Relaxed surfaces of CsBi10Nb20Ta35 (P4/m)

Miller indices refer to the conventional cell with roughly a = 7.6 Å, c = 25.9 Å. A slab's termination, or an adsorbate's site, needn't be the most stable one. Unless it was free, the lattice is the bulk crystal's, which may come from another functional.

A (001) slab (20 Bi, 2 Cs, 40 Nb and 70 Ta atoms), relaxed in r2SCAN:
132
Lattice="7.5749 0 0 0 15.1498 0 0 0 42.2743" pbc="T T F"
Cs 0 0 8.455
Bi 2.291 0.768 11.408
Bi 6.811 2.293 11.413
Bi 3.786 3.793 11.386
Bi 0.763 5.306 11.396
Bi 5.304 6.817 11.402
Bi 2.271 8.333 11.402
Bi 6.812 9.844 11.396
Bi 3.789 11.357 11.386
Bi 0.764 12.857 11.413
Bi 5.284 14.381 11.408
Nb 0 7.575 13.248
Nb 0 0 13.255
Nb 4.545 1.517 13.259
Nb 1.516 3.032 13.257
Nb 6.059 4.546 13.253
Nb 3.031 6.06 13.251
Nb 4.544 9.09 13.251
Nb 1.516 10.604 13.253
Nb 6.058 12.118 13.257
Nb 3.03 13.633 13.259
Nb 2.272 0.758 14.717
Nb 6.818 2.274 14.717
Nb 3.787 3.79 14.715
Nb 0.758 5.304 14.713
Nb 5.303 6.818 14.713
Nb 2.272 8.331 14.713
Nb 6.817 9.846 14.713
Nb 3.788 11.36 14.715
Nb 0.757 12.876 14.717
Nb 5.303 14.392 14.717
Ta 0 0 16.304
Ta 4.545 1.517 16.309
Ta 1.515 3.032 16.309
Ta 6.06 4.547 16.309
Ta 3.03 6.062 16.309
Ta 0 7.575 16.309
Ta 4.545 9.088 16.309
Ta 1.515 10.603 16.309
Ta 6.06 12.117 16.309
Ta 3.03 13.633 16.309
Ta 2.272 0.758 17.945
Ta 6.818 2.274 17.945
Ta 3.788 3.789 17.946
Ta 0.758 5.304 17.946
Ta 5.303 6.818 17.947
Ta 2.272 8.332 17.947
Ta 6.817 9.846 17.946
Ta 3.787 11.361 17.946
Ta 0.757 12.876 17.945
Ta 5.302 14.392 17.945
Ta 0 0 19.524
Ta 4.545 1.516 19.524
Ta 1.515 3.031 19.525
Ta 6.06 4.546 19.527
Ta 3.03 6.06 19.527
Ta 0 7.575 19.527
Ta 4.545 9.089 19.527
Ta 1.515 10.603 19.527
Ta 6.06 12.119 19.525
Ta 3.03 13.634 19.524
Ta 2.273 0.757 21.135
Ta 6.818 2.273 21.136
Ta 3.787 3.787 21.137
Ta 0.757 5.302 21.139
Ta 5.302 6.818 21.14
Ta 2.273 8.332 21.14
Ta 6.818 9.847 21.139
Ta 3.787 11.362 21.137
Ta 0.757 12.877 21.136
Ta 5.302 14.393 21.135
Ta 0 0 22.747
Ta 4.545 1.514 22.747
Ta 1.515 3.029 22.748
Ta 6.06 4.544 22.75
Ta 1.515 10.606 22.75
Ta 6.06 12.121 22.748
Ta 3.03 13.635 22.747
Ta 3.03 6.059 22.75
Ta 0 7.575 22.751
Ta 4.545 9.091 22.75
Ta 2.272 0.757 24.328
Ta 6.817 2.271 24.328
Ta 3.787 3.786 24.329
Ta 0.757 5.301 24.329
Ta 5.302 6.817 24.33
Ta 2.272 8.333 24.33
Ta 6.818 9.849 24.329
Ta 3.788 11.364 24.329
Ta 0.758 12.879 24.328
Ta 5.303 14.393 24.328
Ta 0 0 25.966
Ta 4.545 1.513 25.965
Ta 1.515 3.028 25.966
Ta 6.06 4.543 25.965
Ta 3.03 6.058 25.966
Ta 0 7.575 25.97
Ta 4.545 9.091 25.966
Ta 1.515 10.607 25.965
Ta 6.06 12.122 25.966
Ta 3.03 13.637 25.965
Nb 2.272 0.756 27.561
Nb 6.817 2.271 27.562
Nb 3.788 3.785 27.56
Nb 0.757 5.301 27.557
Nb 5.303 6.817 27.557
Nb 2.272 8.333 27.557
Nb 6.818 9.849 27.557
Nb 3.787 11.365 27.56
Nb 0.758 12.879 27.562
Nb 5.303 14.393 27.561
Nb 0 0 29.026
Nb 4.544 1.515 29.023
Nb 1.516 3.029 29.021
Nb 6.058 4.543 29.017
Nb 3.03 6.058 29.016
Nb 0 7.575 29.019
Nb 4.545 9.092 29.016
Nb 1.516 10.607 29.017
Nb 6.059 12.121 29.021
Nb 3.031 13.635 29.023
Bi 2.271 0.758 30.873
Bi 6.812 2.269 30.878
Bi 3.789 3.782 30.889
Bi 0.764 5.282 30.862
Bi 5.284 6.806 30.866
Bi 2.291 8.343 30.866
Bi 6.811 9.868 30.862
Bi 3.786 11.368 30.889
Bi 0.763 12.881 30.878
Bi 5.304 14.391 30.873
Cs 0 7.575 33.819

A (001) slab (10 Bi, 1 Cs, 20 Nb and 35 Ta atoms), relaxed in r2SCAN with the first 45 atoms held:
66
Lattice="7.5749 0 0 0 7.5749 0 0 0 39.0765" pbc="T T F"
Nb 0 0 13.259
Nb 4.544 1.516 13.26
Nb 1.516 3.031 13.26
Nb 6.059 4.544 13.26
Nb 3.031 6.059 13.26
Nb 2.272 0.758 14.72
Nb 6.817 2.272 14.72
Nb 3.787 3.787 14.719
Nb 0.758 5.303 14.72
Nb 5.303 6.817 14.72
Ta 0 0 16.309
Ta 4.545 1.515 16.312
Ta 1.515 3.03 16.312
Ta 6.06 4.545 16.312
Ta 3.03 6.06 16.312
Ta 2.272 0.757 17.95
Ta 6.817 2.272 17.95
Ta 3.787 3.787 17.951
Ta 0.757 5.303 17.95
Ta 5.303 6.817 17.95
Ta 0 0 19.527
Ta 4.545 1.515 19.527
Ta 1.515 3.03 19.527
Ta 6.06 4.545 19.527
Ta 3.03 6.06 19.527
Ta 2.272 0.757 21.137
Ta 6.818 2.272 21.137
Ta 3.787 3.787 21.137
Ta 0.757 5.303 21.137
Ta 5.303 6.818 21.137
Ta 0 0 22.747
Ta 4.545 1.515 22.747
Ta 1.515 3.03 22.747
Ta 6.06 4.545 22.747
Ta 3.03 6.06 22.747
Ta 2.272 0.757 24.324
Ta 6.817 2.272 24.324
Ta 3.787 3.787 24.324
Ta 0.757 5.303 24.324
Ta 5.303 6.817 24.324
Ta 0 0 25.965
Ta 4.545 1.515 25.962
Ta 1.515 3.03 25.962
Ta 6.06 4.545 25.962
Ta 3.03 6.06 25.962
Cs 0 0 8.487
Bi 3.787 3.787 11.344
Bi 2.292 0.773 11.388
Bi 6.802 2.292 11.388
Bi 0.773 5.283 11.388
Bi 5.283 6.802 11.388
Nb 2.272 0.758 27.559
Nb 6.817 2.272 27.559
Nb 3.787 3.787 27.559
Nb 0.758 5.302 27.559
Nb 5.302 6.817 27.559
Nb 0 0 29.026
Nb 4.545 1.515 29.026
Nb 1.515 3.03 29.026
Nb 6.06 4.545 29.026
Nb 3.03 6.06 29.026
Bi 2.273 0.757 30.855
Bi 6.818 2.273 30.855
Bi 3.787 3.787 30.855
Bi 0.757 5.302 30.855
Bi 5.302 6.818 30.855

A (100) slab (20 Bi, 2 Cs, 40 Nb and 70 Ta atoms), relaxed in r2SCAN with the first 53 atoms held:
132
Lattice="7.5749 0 0 0 25.8943 0 0 0 30.7819" pbc="T T F"
Cs 0 0 12.735
Nb 0 5.069 12.735
Ta 0 8.119 12.735
Ta 0 11.337 12.735
Ta 0 14.557 12.735
Ta 0 17.775 12.735
Nb 0 20.826 12.735
Bi 5.293 3.223 13.5
Nb 5.303 6.53 13.493
Ta 5.303 9.76 13.493
Ta 5.303 12.947 13.492
Ta 5.303 16.134 13.493
Nb 5.303 19.364 13.493
Bi 5.293 22.672 13.5
Ta 3.03 8.122 14.25
Ta 3.03 17.772 14.25
Nb 3.031 5.07 14.251
Ta 3.03 11.337 14.25
Ta 3.03 14.557 14.25
Nb 3.031 20.824 14.251
Bi 0.765 3.223 15.017
Nb 0.758 6.53 15.007
Ta 0.757 9.76 15.007
Ta 0.757 12.947 15.007
Ta 0.757 16.134 15.007
Nb 0.758 19.364 15.007
Bi 0.765 22.672 15.017
Nb 6.059 5.07 15.766
Ta 6.06 8.122 15.765
Ta 6.06 11.337 15.765
Ta 6.06 14.557 15.765
Ta 6.06 17.772 15.765
Nb 6.059 20.824 15.766
Bi 3.787 3.198 16.523
Nb 3.787 6.529 16.523
Ta 3.787 9.761 16.523
Ta 3.787 12.947 16.523
Ta 3.787 16.134 16.523
Nb 3.787 19.365 16.523
Bi 3.787 22.696 16.523
Nb 1.516 5.07 17.279
Ta 1.515 8.122 17.28
Ta 1.515 11.337 17.28
Ta 1.515 14.557 17.28
Ta 1.515 17.772 17.28
Nb 1.516 20.824 17.279
Bi 6.81 3.223 18.028
Nb 6.817 6.53 18.038
Ta 6.817 9.76 18.038
Ta 6.818 12.947 18.038
Ta 6.817 16.134 18.038
Nb 6.817 19.364 18.038
Bi 6.81 22.672 18.028
Bi 3.612 4.156 7.882
Bi 3.612 21.739 7.882
Nb 6.131 5.608 8.248
Nb 6.131 20.287 8.248
Ta 6.183 8.406 8.493
Ta 6.106 11.414 8.52
Ta 6.106 14.481 8.52
Ta 6.183 17.488 8.493
Nb 3.896 6.859 8.925
Nb 3.896 19.035 8.925
Ta 3.839 9.891 9.028
Ta 3.829 12.947 9.05
Ta 3.839 16.003 9.028
Nb 1.563 5.316 9.535
Nb 1.563 20.578 9.535
Ta 1.543 8.259 9.731
Ta 1.543 17.635 9.731
Ta 1.55 11.359 9.754
Ta 1.55 14.536 9.754
Bi 6.865 3.515 10.12
Bi 6.865 22.379 10.12
Nb 6.812 6.667 10.517
Nb 6.812 19.228 10.517
Ta 6.814 9.831 10.599
Ta 6.815 12.947 10.568
Ta 6.814 16.063 10.599
Nb 4.531 5.073 11.019
Nb 4.531 20.822 11.019
Ta 4.529 8.204 11.271
Ta 4.519 11.369 11.277
Ta 4.519 14.525 11.277
Ta 4.529 17.69 11.271
Bi 2.287 3.343 11.731
Bi 2.287 22.551 11.731
Nb 2.288 6.547 11.914
Nb 2.288 19.348 11.914
Ta 2.276 9.777 12.009
Ta 2.264 12.947 11.995
Ta 2.276 16.117 12.009
Ta 4.533 8.161 18.752
Ta 4.537 11.353 18.771
Ta 4.537 14.541 18.771
Ta 4.533 17.734 18.752
Nb 4.606 5.051 18.961
Nb 4.606 20.844 18.961
Ta 2.29 9.779 19.501
Ta 2.299 12.947 19.515
Ta 2.29 16.115 19.501
Nb 2.264 6.551 19.569
Nb 2.264 19.344 19.569
Bi 2.379 3.362 19.783
Bi 2.379 22.532 19.783
Ta 7.574 8.182 20.156
Ta 0.019 11.357 20.196
Ta 0.019 14.537 20.196
Ta 7.574 17.713 20.156
Nb 0.008 5.003 20.463
Nb 0.008 20.892 20.463
Cs 7.569 0 20.891
Ta 5.277 9.831 21.005
Ta 5.265 12.947 20.997
Ta 5.277 16.063 21.005
Nb 5.227 6.737 21.052
Nb 5.227 19.157 21.052
Ta 2.94 8.251 21.716
Ta 2.994 11.353 21.726
Ta 2.994 14.541 21.726
Ta 2.94 17.644 21.716
Nb 2.912 5.337 21.887
Nb 2.912 20.558 21.887
Bi 5.536 4.024 22.209
Ta 0.717 9.802 22.214
Ta 0.768 12.947 22.201
Ta 0.717 16.092 22.214
Bi 5.536 21.871 22.209
Nb 0.468 6.743 22.361
Nb 0.468 19.151 22.361
Bi 0.883 4.152 23.558
Bi 0.883 21.742 23.558

A (100) slab (20 Bi, 2 Cs, 40 Nb and 70 Ta atoms), relaxed in r2SCAN with the first 53 atoms held:
132
Lattice="7.5749 0 0 0 25.8943 0 0 0 30.7803" pbc="T T F"
Nb 4.544 5.07 12.735
Ta 4.545 8.122 12.736
Ta 4.545 11.337 12.735
Ta 4.545 14.557 12.735
Ta 4.545 17.772 12.736
Nb 4.544 20.824 12.735
Bi 2.282 3.223 13.485
Nb 2.272 6.53 13.493
Ta 2.272 9.76 13.493
Ta 2.272 12.947 13.493
Ta 2.272 16.134 13.493
Nb 2.272 19.364 13.493
Bi 2.282 22.672 13.485
Cs 0 0 14.25
Nb 0 5.069 14.25
Ta 0 8.119 14.25
Ta 0 11.337 14.25
Ta 0 14.557 14.25
Ta 0 17.775 14.25
Nb 0 20.826 14.25
Bi 5.293 3.223 15.015
Nb 5.303 6.53 15.008
Ta 5.303 9.76 15.008
Ta 5.303 12.947 15.007
Ta 5.303 16.134 15.008
Nb 5.303 19.364 15.008
Bi 5.293 22.672 15.015
Nb 3.031 5.07 15.766
Ta 3.03 8.122 15.765
Ta 3.03 11.337 15.765
Ta 3.03 14.557 15.765
Ta 3.03 17.772 15.765
Nb 3.031 20.824 15.766
Bi 0.765 3.223 16.532
Nb 0.758 6.53 16.522
Ta 0.757 9.76 16.523
Ta 0.757 12.947 16.522
Ta 0.757 16.134 16.523
Nb 0.758 19.364 16.522
Bi 0.765 22.672 16.532
Nb 6.059 5.07 17.281
Ta 6.06 8.122 17.281
Ta 6.06 11.337 17.28
Ta 6.06 14.557 17.28
Ta 6.06 17.772 17.281
Nb 6.059 20.824 17.281
Bi 3.787 3.198 18.038
Nb 3.787 6.529 18.038
Ta 3.787 9.761 18.038
Ta 3.787 12.947 18.038
Ta 3.787 16.134 18.038
Nb 3.787 19.365 18.038
Bi 3.787 22.696 18.038
Bi 0.586 4.159 7.88
Bi 0.586 21.735 7.88
Nb 3.104 5.614 8.246
Nb 3.104 20.28 8.246
Ta 3.152 8.412 8.491
Ta 3.076 11.415 8.519
Ta 3.076 14.479 8.519
Ta 3.152 17.482 8.491
Nb 0.867 6.861 8.926
Nb 0.867 19.034 8.926
Ta 0.808 9.893 9.027
Ta 0.798 12.947 9.049
Ta 0.808 16.001 9.027
Nb 6.112 5.316 9.539
Nb 6.112 20.579 9.539
Ta 6.088 8.261 9.731
Ta 6.088 17.633 9.731
Ta 6.095 11.361 9.753
Ta 6.095 14.534 9.753
Bi 3.834 3.521 10.119
Bi 3.834 22.373 10.119
Nb 3.783 6.671 10.516
Nb 3.783 19.223 10.516
Ta 3.784 9.834 10.6
Ta 3.785 12.947 10.568
Ta 3.784 16.06 10.6
Nb 1.503 5.074 11.018
Nb 1.503 20.82 11.018
Ta 1.5 8.207 11.271
Ta 1.489 11.37 11.277
Ta 1.489 14.524 11.277
Ta 1.5 17.687 11.271
Bi 6.824 3.347 11.733
Bi 6.824 22.547 11.733
Nb 6.834 6.549 11.914
Nb 6.834 19.345 11.914
Ta 6.822 9.778 12.009
Ta 6.809 12.947 11.995
Ta 6.822 16.116 12.009
Ta 1.504 8.158 18.751
Ta 1.507 11.353 18.77
Ta 1.507 14.542 18.77
Ta 1.504 17.736 18.751
Nb 1.58 5.042 18.962
Nb 1.58 20.852 18.962
Ta 6.836 9.778 19.502
Ta 6.844 12.947 19.516
Ta 6.836 16.117 19.502
Nb 6.81 6.547 19.57
Nb 6.81 19.347 19.57
Bi 6.923 3.356 19.789
Bi 6.923 22.539 19.789
Ta 4.544 8.18 20.156
Ta 4.565 11.357 20.198
Ta 4.565 14.537 20.198
Ta 4.544 17.714 20.156
Nb 4.552 4.999 20.464
Nb 4.552 20.895 20.464
Cs 4.572 0 21.046
Ta 2.246 9.828 21.004
Ta 2.234 12.947 20.996
Ta 2.246 16.066 21.004
Nb 2.198 6.734 21.05
Nb 2.198 19.16 21.05
Ta 7.485 8.247 21.716
Ta 7.54 11.352 21.726
Ta 7.54 14.543 21.726
Ta 7.485 17.647 21.716
Nb 7.456 5.334 21.887
Nb 7.456 20.56 21.887
Bi 2.501 4.015 22.202
Ta 5.264 9.798 22.214
Ta 5.316 12.947 22.201
Ta 5.264 16.096 22.214
Bi 2.501 21.879 22.202
Nb 5.01 6.741 22.362
Nb 5.01 19.153 22.362
Bi 5.424 4.145 23.553
Bi 5.424 21.749 23.553
